Relaxed structures from a DFT study of the aqueous cleavage of the Ga-N bond of [Ga(OH)3-NH2]⁻ (a cluster model of GaN in an alkali) by F⁻; 3 further explicit waters

They can include metastable forms and fragments. Learned potentials proposed many of the starting structures.

The reactants' complex (1 F, 1 Ga, 11 H, 1 N and 6 O atoms, charge -2, singlet), relaxed in B3LYP-D4 in a continuum of water:
20
pbc="F F F"
O 1.749 -1.741 1.796
Ga 0.726 -0.211 1.09
O 1.795 -0.03 -0.488
O -0.936 -1.156 1.017
N -0.365 1.496 0.386
F -1.675 1.232 -2.151
O 0.61 0.236 -2.923
O 1.135 0.844 2.62
O -2.745 -0.846 -0.99
H 1.691 -2.49 1.186
H 2.485 -0.708 -0.475
H -0.799 -2.066 1.316
H -0.825 1.385 -0.535
H 1.066 0.114 -2.051
H -1.094 1.751 1.056
H -0.275 0.619 -2.673
H 0.257 2.305 0.315
H 1.673 0.317 3.227
H -2.374 -0.055 -1.468
H -2.097 -0.997 -0.255

The products' complex (1 F, 1 Ga, 11 H, 1 N and 6 O atoms, charge -2, singlet), relaxed in B3LYP-D4 in a continuum of water:
20
pbc="F F F"
O -0.239 0.476 1.785
Ga 0.305 -1.221 1.081
O 0.574 -1.4 -0.793
O 2.209 -0.969 1.45
N 1.162 1.391 -1.882
F -1.675 -1.566 0.714
O -0.899 2.191 -0.204
O 0.253 -2.727 2.232
O -2.746 0.196 -0.93
H 0.534 0.873 2.212
H -0.293 -1.516 -1.206
H 2.571 -0.306 0.845
H 1.073 1.438 -2.899
H 1.095 0.4 -1.61
H -0.162 2.012 -0.855
H -0.666 1.601 0.565
H 2.106 1.709 -1.654
H -0.658 -3.054 2.232
H -2.379 -0.496 -0.322
H -2.162 0.97 -0.76

An intermediate (1 F, 1 Ga, 11 H, 1 N and 6 O atoms, charge -2, singlet), relaxed in B3LYP-D4 in a continuum of water:
20
pbc="F F F"
O -0.456 -2.019 -0.097
Ga -0.462 -0.672 -1.434
O -2.038 -0.432 -2.454
O 1.016 0.467 -1.788
N -1.07 0.709 0.063
F 0.208 -1.961 -2.743
O 0.106 -1.502 2.532
O 0.818 1.024 2.261
O 2.311 1.794 0.229
H -0.113 -2.837 -0.481
H -1.219 1.641 -0.332
H 1.586 0.038 -2.442
H -0.38 0.815 0.839
H -1.956 0.428 0.49
H 0.364 -0.528 2.486
H -0.094 -1.734 1.591
H 0.389 1.699 2.807
H -2.636 0.206 -2.04
H 1.752 1.546 1.032
H 1.874 1.318 -0.52

An intermediate (1 F, 1 Ga, 11 H, 1 N and 6 O atoms, charge -2, singlet), relaxed in B3LYP-D4 in a continuum of water:
20
pbc="F F F"
O -0.884 -1.18 1.239
Ga 0.885 -0.969 0.53
O 1.591 -0.266 2.218
O 1.958 -2.543 0.541
N 1.366 0.612 -0.484
F 0.05 -1.744 -1.238
O -1.679 -0.065 -2.276
O -1.948 1.275 1.608
O -0.755 2.14 -0.764
H -1.415 -1.593 0.542
H 1.321 -0.83 2.955
H 1.703 -3.055 -0.239
H 1.662 0.37 -1.432
H 2.153 1.101 -0.052
H -1.029 -0.715 -1.896
H -1.449 0.778 -1.833
H -1.578 0.354 1.511
H 0.13 1.586 -0.647
H -0.491 3.009 -1.099
H -1.59 1.733 0.817

A reactant or product on its own (1 Ga, 5 H, 1 N and 3 O atoms, charge -1, singlet), relaxed in B3LYP-D4 in a continuum of water:
10
pbc="F F F"
N -1.449 0.869 -0.218
Ga 0.121 -0.171 -0.019
O 0.009 -1.823 -0.913
O 1.743 0.442 -0.763
O 0.337 -0.415 1.838
H -1.61 1.182 -1.177
H -1.454 1.707 0.367
H -0.821 -2.273 -0.698
H 1.946 1.335 -0.451
H 1.178 -0.852 2.033

A reactant or product on its own (1 F, 1 Ga, 3 H and 3 O atoms, charge -1, singlet), relaxed in B3LYP-D4 in a continuum of water:
8
pbc="F F F"
O -1.848 0.569 0.271
Ga -0.057 0.167 0.05
O 0.167 -1.134 -1.254
O 0.563 -0.245 1.748
F 0.856 1.673 -0.53
H -2.304 0.647 -0.579
H 1.104 -1.275 -1.454
H 1.519 -0.401 1.748
